Relaxed structures from a DFT study of the aqueous equilibrium [Cu(H2O)4]⁺ + C5HF6O2⁻ ⇌ [Cu(C5HF6O2)(H2O)2] + 2 H2O; ligand, in any protonation state: hexafluoroacetylacetonate

They can include metastable forms and fragments. Learned potentials proposed many of the starting structures.

A dissolved species (5 C, 1 Cu, 6 F, 3 H and 3 O atoms, singlet), relaxed in B3LYP-D4 in a continuum of water:
18
pbc="F F F"
Cu -2.166 -0.052 0.268
F 1.063 3.108 -1.397
C 1.495 2.326 -0.39
F 2.768 1.995 -0.656
F 1.501 3.084 0.727
C 0.55 1.111 -0.202
O -0.65 1.429 -0.053
C 1.128 -0.173 -0.203
C 0.39 -1.345 -0.012
C 1.149 -2.692 -0.006
F 1.007 -3.301 1.189
F 2.464 -2.578 -0.245
F 0.64 -3.524 -0.937
O -0.849 -1.49 0.175
H 2.201 -0.258 -0.35
O -3.991 0.68 0.407
H -4.644 0.124 0.863
H -4.057 1.556 0.823

A dissolved species (5 C, 1 Cu, 6 F, 5 H and 4 O atoms, singlet), relaxed in B3LYP-D4 in a continuum of water:
21
pbc="F F F"
Cu -1.408 -0.123 -1.124
F 2.122 -1.76 2.636
C 1.067 -2.138 1.896
F 1.463 -3.173 1.13
F 0.131 -2.612 2.746
C 0.468 -1.011 1.016
O -0.441 -1.409 0.252
C 0.987 0.286 1.179
C 0.532 1.402 0.461
C 1.198 2.768 0.752
F 2.225 2.707 1.614
F 1.664 3.316 -0.389
F 0.294 3.63 1.264
O -0.369 1.474 -0.412
H 1.787 0.433 1.9
O -0.51 -0.727 -3.102
O -3.36 -0.478 -1.733
H 0.454 -0.618 -3.103
H -4.018 -0.449 -1.021
H -3.466 -1.356 -2.134
H -0.82 -0.163 -3.828

A dissolved species (5 C, 1 Cu, 6 F, 7 H and 5 O atoms, singlet), relaxed in B3LYP-D4 in a continuum of water:
24
pbc="F F F"
Cu -0.025 -2.324 0.037
F -3.444 0.664 0.611
C -2.19 0.788 1.089
F -2.051 -0.13 2.071
F -2.1 1.999 1.665
C -1.152 0.532 -0.036
O -1.296 -0.565 -0.618
C -0.181 1.527 -0.254
C 0.816 1.442 -1.241
C 1.754 2.671 -1.398
F 1.611 3.212 -2.627
F 1.545 3.652 -0.505
F 3.044 2.294 -1.282
O 1.071 0.521 -2.046
H -0.225 2.428 0.352
O 1.253 -1.162 1.534
O 1.226 -2.102 -1.545
O -1.308 -3.392 1.186
H -1.739 -2.855 1.871
H 1.384 -0.254 1.217
H 0.981 -2.609 -2.334
H -0.909 -4.138 1.664
H 0.804 -1.056 2.387
H 1.132 -1.145 -1.797

A dissolved species (5 C, 1 Cu, 6 F, 3 H and 3 O atoms, singlet), relaxed in B3LYP-D4 in a continuum of water:
18
pbc="F F F"
Cu -1.155 0.286 1.831
F 2.782 2.338 0.579
C 2.727 1.025 0.281
F 3.445 0.375 1.22
F 3.353 0.853 -0.893
C 1.263 0.529 0.29
O 0.685 0.758 1.388
C 0.771 -0.097 -0.859
C -0.541 -0.599 -0.962
C -0.952 -1.273 -2.298
F -1.436 -2.509 -2.068
F -1.934 -0.567 -2.894
F 0.05 -1.392 -3.183
O -1.457 -0.574 -0.112
H 1.436 -0.206 -1.711
O -2.708 0.125 3.032
H -2.753 0.765 3.762
H -3.577 0.162 2.598

A dissolved species (5 C, 1 Cu, 6 F, 5 H and 4 O atoms, singlet), relaxed in B3LYP-D4 in a continuum of water:
21
pbc="F F F"
Cu -1.277 -0.277 -1.212
F 2.026 -1.708 2.796
C 1.152 -2.16 1.883
F 1.795 -3.076 1.129
F 0.176 -2.812 2.548
C 0.543 -1.054 0.985
O -0.284 -1.497 0.152
C 0.971 0.266 1.199
C 0.513 1.367 0.456
C 1.117 2.754 0.786
F 1.89 2.77 1.884
F 1.877 3.187 -0.245
F 0.143 3.666 0.967
O -0.324 1.402 -0.478
H 1.704 0.447 1.98
O -0.54 -0.844 -3.22
O -3.32 -0.396 -1.673
H 0.402 -0.645 -3.342
H -3.87 0.233 -1.18
H -3.709 -1.265 -1.485
H -0.986 -0.358 -3.931

A dissolved species with 12 outer waters (5 C, 1 Cu, 6 F, 29 H and 16 O atoms, singlet), relaxed in B3LYP-D4 in a continuum of water:
57
pbc="F F F"
Cu -1.092 0.438 -0.285
F -0.1 0.166 4.991
C -0.425 -0.524 3.887
F 0.541 -1.443 3.685
F -1.562 -1.197 4.151
C -0.594 0.355 2.627
O -0.997 -0.288 1.624
C -0.257 1.712 2.719
C -0.276 2.591 1.624
C 0.25 4.03 1.845
F 0.443 4.348 3.135
F 1.43 4.19 1.209
F -0.605 4.932 1.33
O -0.63 2.362 0.443
H 0.083 2.093 3.678
O 0.119 -0.052 -1.96
O -2.988 0.201 -1.308
H 1.013 0.377 -1.9
H -3.722 0.664 -0.877
H -3.213 -0.775 -1.261
H -0.347 0.363 -2.718
O 2.158 -2.797 0.423
H 2.978 -3.185 0.081
H 1.517 -2.815 -0.332
O -1.861 -3.483 -3.192
H -1.068 -3.265 -2.645
H -1.802 -2.898 -3.962
O 2.326 -0.038 0.911
H 2.436 0.397 0.039
H 2.308 -1.003 0.734
O 1.992 3.721 -2.189
H 0.999 3.719 -2.223
H 2.279 3.98 -3.077
O -1.713 1.352 -3.461
H -2.371 0.948 -2.85
H -2.098 1.307 -4.349
O -3.417 -2.425 -1.129
H -2.973 -2.809 -1.921
H -2.832 -2.682 -0.384
O 0.105 -2.73 -1.385
H -0.517 -2.768 -0.619
H 0.123 -1.777 -1.642
O 3.145 1.106 3.248
H 4.106 0.996 3.296
H 2.887 0.68 2.394
O 2.51 1.134 -1.625
H 3.236 0.825 -2.187
H 2.384 2.098 -1.843
O -0.724 3.611 -2.055
H -0.739 3.273 -1.135
H -1.081 2.874 -2.596
O -1.51 -2.897 0.901
H -1.339 -2.017 1.302
H -0.889 -3.509 1.362
O 0.54 -4.333 2.087
H 1.217 -3.867 1.542
H 0.617 -5.267 1.842

A dissolved species with 12 outer waters (5 C, 1 Cu, 6 F, 27 H and 15 O atoms, singlet), relaxed in B3LYP-D4 in a continuum of water:
54
pbc="F F F"
Cu 0.629 -0.731 -0.703
F 5.107 0.504 -0.895
C 4.894 -0.773 -1.259
F 5.244 -1.55 -0.214
F 5.731 -1.053 -2.268
C 3.404 -0.992 -1.607
O 2.624 -0.62 -0.692
C 3.086 -1.572 -2.842
C 1.767 -1.838 -3.238
C 1.542 -2.514 -4.612
F 0.884 -3.679 -4.455
F 0.782 -1.73 -5.4
F 2.675 -2.779 -5.279
O 0.703 -1.599 -2.613
H 3.896 -1.838 -3.515
O -0.946 -0.416 0.401
H -0.96 0.475 0.842
H -1.797 -0.51 -0.12
O 1.934 2.285 2.316
H 1.86 2.38 3.296
H 1.002 2.242 2.008
O -4.077 1.763 -1.782
H -3.646 2.475 -1.285
H -4.962 1.646 -1.354
O -3.106 -0.707 -1.1
H -2.751 -1.173 -1.899
H -3.379 0.195 -1.404
O 0.321 -1.423 2.817
H 1.221 -1.09 2.57
H -0.208 -1.29 2.007
O -0.795 1.879 1.795
H -0.928 1.547 2.718
H -1.433 2.598 1.671
O -5.569 -1.432 -0.137
H -5.479 -1.662 0.8
H -4.645 -1.269 -0.454
O -6.498 1.11 -0.654
H -6.705 1.571 0.173
H -6.239 0.194 -0.382
O 1.473 2.203 5.039
H 1.148 3.019 5.448
H 0.665 1.658 4.878
O -1.983 -1.964 -3.255
H -1.015 -1.901 -3.099
H -2.169 -2.914 -3.299
O -0.667 0.656 4.235
H -0.321 -0.174 3.804
H -1.407 0.381 4.798
O 2.769 -0.345 2.126
H 2.883 -0.485 1.166
H 2.514 0.607 2.197
O 3.879 3.329 0.669
H 3.876 4.293 0.762
H 3.172 3.018 1.281
